Relaxed point defects in MgBeSn2P4 (I-4)

Each is one defect in a periodic cell, named by the atoms that it adds and removes. Nearby atoms may have rearranged, and its site needn't be the most stable one. Unless it was free, the lattice is the bulk crystal's, which may come from another functional.

One Mg vacancy (Be8Mg7P32Sn16), relaxed in r2SCAN:
63
Lattice="-11.2251 0 0 0 -11.2251 0 16.8377 16.8377 11.3403" pbc="T T T"
Mg -5.675 -5.687 0.02
Sn -8.307 -2.808 0.089
Sn -2.783 -2.789 0.071
P -10.078 0.546 0.508
P -1.17 -1.453 1.433
P -7.042 -7.284 1.471
P -1.252 -7.121 1.51
P -4.372 -4.115 1.534
P 1.272 -4.043 1.538
P -4.321 1.543 1.52
P -6.707 -1.616 1.569
Sn 2.776 -0.112 2.592
Sn -2.824 -5.613 2.841
Sn 2.781 -5.633 2.818
Be -0.056 -2.76 2.813
Sn -2.775 -0.042 2.77
Be -5.664 2.784 2.788
Be -5.537 -2.857 2.911
Be -0.345 3.113 3.146
P 4.241 1.521 4.021
P -1.287 -4.057 4.141
P 4.361 -4.122 4.143
P 1.27 -1.535 4.093
P -1.288 1.516 4.15
P -4.365 4.034 4.118
P -4.315 -1.49 4.199
P 1.247 4.095 4.213
Mg 2.833 -2.781 5.61
Sn 0.07 0.029 5.656
Sn 5.562 0.081 5.662
Mg 2.843 2.799 5.677
Mg 8.392 2.803 5.688
Sn 5.658 5.599 5.686
Sn -0.022 5.68 5.734
Mg 8.44 8.452 5.702
P 1.577 1.295 7.218
P 9.664 4.338 7.227
P 4.098 4.369 7.229
P 1.616 6.918 7.188
P 7.177 6.901 7.214
P 4.055 9.981 7.176
P 9.733 10.011 7.186
P 7.099 1.373 7.287
Sn 11.255 2.828 8.526
Be 2.865 5.663 8.546
Be 8.52 5.715 8.537
Sn 5.56 8.403 8.499
Sn 11.347 8.521 8.468
Be 8.404 11.248 8.497
Be 2.855 11.258 8.518
Sn 5.61 2.975 8.697
P 9.878 6.924 9.717
P 12.813 4.344 9.822
P 7.152 9.918 9.773
P 9.678 12.506 9.8
P 4.232 6.772 9.891
P 12.847 10.005 9.868
P 4.111 12.528 9.87
P 7.332 4.674 10.161
Sn 8.335 8.198 11.185
Sn 14.108 8.337 11.312
Mg 5.684 11.228 11.33
Mg 11.279 16.829 11.334

One interstitial H atom (Be4HMg4P16Sn8), relaxed in r2SCAN with the lattice free:
33
Lattice="5.7066 5.6568 -0.0084 5.6813 -5.631 -0.0358 0.0829 16.9043 -11.2891" pbc="T T T"
Sn 2.919 14.056 -11.271
Mg 5.818 16.869 -11.278
P 7.383 12.525 -9.979
P 4.503 15.324 -9.783
P 10.148 15.371 -9.769
P 7.038 18.467 -9.78
H 6.966 13.529 -9.052
Be 5.755 8.452 -8.511
Sn 2.838 11.24 -8.457
Sn 8.752 11.159 -8.263
Be 5.391 14.319 -8.142
P 6.945 9.627 -7.151
P 4.557 7.3 -7.14
P 1.266 9.715 -7.084
P 4.39 12.767 -7.09
Sn 5.733 5.706 -5.595
Mg 2.906 8.444 -5.633
Mg 8.542 8.458 -5.602
Sn 5.747 11.222 -5.621
P 1.631 6.863 -4.15
P 4.171 4.37 -4.135
P 7.303 6.913 -4.056
P 4.167 9.992 -4.087
Sn 5.777 2.81 -2.871
Be 2.881 5.611 -2.817
Be 8.594 5.631 -2.802
Sn 5.722 8.449 -2.776
P 4.243 1.224 -1.575
P 7.285 -1.287 -1.529
P 9.815 1.27 -1.534
P 7.295 4.382 -1.504
Sn 3.007 2.8 -0.09
Mg 5.645 5.582 -0.016
